Relaxed crystal structures

AuTeI3 (C2/m), relaxed in r2SCAN+rVV10:
{"group": "C2/m", "cell": {"a": 16.476, "b": 12.628, "c": 4.504, "beta": 125.3}, "sites": [["Au", "4e", 0.25, 0.25, 0], ["Te", "4g", 0, 0.1668, 0], ["I", "4i", 0.1356, 0, 0.0416], ["I", "8j", 0.1237, 0.3488, 0.0558]]}

RhTeI (R3m), relaxed in r2SCAN+rVV10:
{"group": "R3m", "cell": {"a": 3.869, "c": 19.334}, "sites": [["Rh", "3a", 0, 0, 0], ["Te", "3a", 0, 0, 0.7375], ["I", "3a", 0, 0, 0.2498]]}

PtTe2I (P2/m), relaxed in r2SCAN+rVV10:
{"group": "P2/m", "cell": {"a": 7.168, "b": 4.014, "c": 8.771, "beta": 107.23}, "sites": [["Pt", "1a", 0, 0, 0], ["Pt", "1e", 0.5, 0.5, 0], ["Te", "2m", 0.398, 0, 0.1648], ["Te", "2n", 0.8883, 0.5, 0.1535], ["I", "2m", 0.246, 0, 0.5532]]}

RhTeI (P63mc), relaxed in vdW-DF-cx:
{"group": "P6_3mc", "cell": {"a": 3.889, "c": 12.273}, "sites": [["Te", "2a", 0, 0, 0.14], ["Rh", "2b", "1/3", "2/3", 0.2509], ["I", "2b", "2/3", "1/3", 0.3777]]}
